Relaxed point defects in O5La2Y2Se (P-3m1)

Each is one defect in a periodic cell, named by the atoms that it adds and removes. Nearby atoms may have rearranged, and its site needn't be the most stable one. Unless it was free, the lattice is the bulk crystal's, which may come from another functional.

Y in place of one Se atom (La14O35Se6Y15, charge +2, atomic moments summing to 0.9 μB), loosely relaxed in r2SCAN:
70
Lattice="-7.7689 -6.7281 0 -9.7111 3.364 0 0 0 -12.9575" pbc="T T T"
O -9.705 -3.368 -12.932
O -7.756 -0.058 -12.884
O -3.921 0.041 -12.923
La -7.852 -4.443 -11.517
La -13.516 -1.061 -11.532
La -9.688 -1.143 -11.462
La -1.999 -1.061 -11.453
La -7.802 2.244 -11.5
La -11.693 -4.453 -11.398
La -5.857 -1.091 -11.402
O -15.523 -2.202 -10.997
O -3.915 -2.202 -10.759
O -9.731 1.14 -10.803
O -9.736 -5.586 -10.731
O -11.632 -2.225 -10.747
O -7.769 -2.229 -10.736
O -5.924 1.18 -10.674
O -7.773 -4.429 -9.094
O -13.518 -1.038 -9.095
O -11.673 -4.47 -8.992
O -9.702 -1.103 -9.03
O -5.856 -1.096 -8.958
O -1.977 -1.108 -9.034
Y -15.476 -1.992 -8.848
O -7.915 2.455 -8.825
Y -9.818 1.102 -8.572
Y -9.7 -5.598 -8.459
Y -11.623 -2.218 -8.487
Y -7.794 -2.215 -8.468
Y -3.885 -2.196 -8.469
Y -5.827 1.154 -8.431
Se -5.905 -3.557 -6.509
Y -16.208 -3.402 -6.459
Se -9.723 -3.364 -6.493
Se -13.49 -3.336 -6.499
Se -11.665 0.044 -6.485
Se -3.882 -0.006 -6.474
Se -7.844 0.224 -6.44
Y -13.585 -1.148 -4.555
Y -11.631 -4.515 -4.486
Y -7.875 -4.449 -4.454
Y -5.811 -1.167 -4.5
Y -9.753 -1.129 -4.485
Y -1.955 -1.127 -4.486
O -15.754 -2.541 -4.205
Y -7.693 1.949 -4.061
O -3.909 -2.298 -3.99
O -11.669 -2.246 -3.972
O -7.793 -2.199 -3.967
O -9.727 -5.622 -3.94
O -5.725 1.032 -3.861
O -9.738 1.092 -3.847
O -13.713 -1.212 -2.323
O -11.637 -4.488 -2.214
O -7.758 -4.485 -2.226
O -9.745 -1.14 -2.193
O -5.825 -1.147 -2.229
O -2.003 -1.131 -2.207
O -7.762 2.17 -1.92
La -3.938 -2.313 -1.569
La -9.714 -5.622 -1.514
La -15.589 -2.251 -1.462
La -11.695 -2.273 -1.547
La -7.771 -2.221 -1.531
La -9.826 1.08 -1.431
La -5.725 1.061 -1.403
O -5.824 -3.362 -0.088
O -11.721 -0.02 -0.061
O -13.528 -3.358 0
O -0.094 0.023 -0.021

Y in place of one Se atom (La14O35Se6Y15, charge +4, atomic moments summing to 0.6 μB), relaxed in r2SCAN:
70
Lattice="-7.7689 -6.7281 0 -9.7111 3.364 0 0 0 -12.9575" pbc="T T T"
O -13.499 -3.398 -12.899
O -7.736 -0.063 -12.932
O -3.911 0.054 -12.867
La -7.741 2.229 -11.766
La -7.758 -4.44 -11.493
La -13.563 -1.17 -11.475
La -9.701 -1.145 -11.482
La -1.997 -1.116 -11.49
La -11.66 -4.484 -11.36
La -5.851 -1.074 -11.37
O -9.639 -5.626 -10.772
O -15.532 -2.364 -10.766
O -3.93 -2.271 -10.815
O -7.755 -2.202 -10.753
O -9.629 1.178 -10.791
O -11.634 -2.272 -10.722
O -6 1.236 -10.53
O -7.745 -4.333 -9.072
O -2.06 -1.187 -9.094
O -11.541 -4.547 -8.968
O -9.756 -1.158 -9.044
O -13.543 -1.098 -9.04
O -5.795 -1.147 -8.959
Y -15.554 -1.979 -8.636
Y -9.958 1.019 -8.644
Y -9.52 -5.683 -8.521
Y -11.638 -2.287 -8.481
Y -3.901 -2.275 -8.497
Y -7.81 -2.183 -8.484
Y -5.552 0.993 -8.356
O -9.311 3.14 -8.109
Se -13.793 -3.419 -6.597
Se -7.821 0.228 -6.588
Se -9.704 -3.385 -6.51
Se -5.91 -3.447 -6.47
Se -3.766 -0.048 -6.465
Se -11.639 0.097 -6.479
Y -8.889 2.92 -6.117
Y -13.577 -1.156 -4.597
Y -9.732 -1.114 -4.617
Y -11.555 -4.5 -4.522
Y -7.871 -4.372 -4.465
Y -5.762 -1.209 -4.498
Y -2.054 -1.078 -4.409
O -15.761 -2.539 -4.188
O -9.588 1.497 -4.177
O -11.656 -2.257 -4.069
O -3.899 -2.336 -3.967
O -7.791 -2.135 -4.016
Y -7.416 2.023 -4.015
O -9.703 -5.589 -3.927
O -5.583 0.969 -3.885
O -13.67 -1.241 -2.361
O -9.751 -0.989 -2.38
O -7.754 -4.407 -2.264
O -11.591 -4.453 -2.236
O -5.79 -1.196 -2.212
O -2.009 -1.132 -2.188
O -7.627 2.138 -1.935
La -11.645 -2.238 -1.593
La -7.807 -2.158 -1.555
La -9.664 -5.567 -1.503
La -3.915 -2.382 -1.525
La -15.602 -2.205 -1.544
La -9.788 1.151 -1.527
La -5.592 1.003 -1.409
O -7.764 -6.707 -0.127
O -5.806 -3.508 -0.068
O -11.632 -0.032 -0.077
O -9.665 -3.298 -0.048
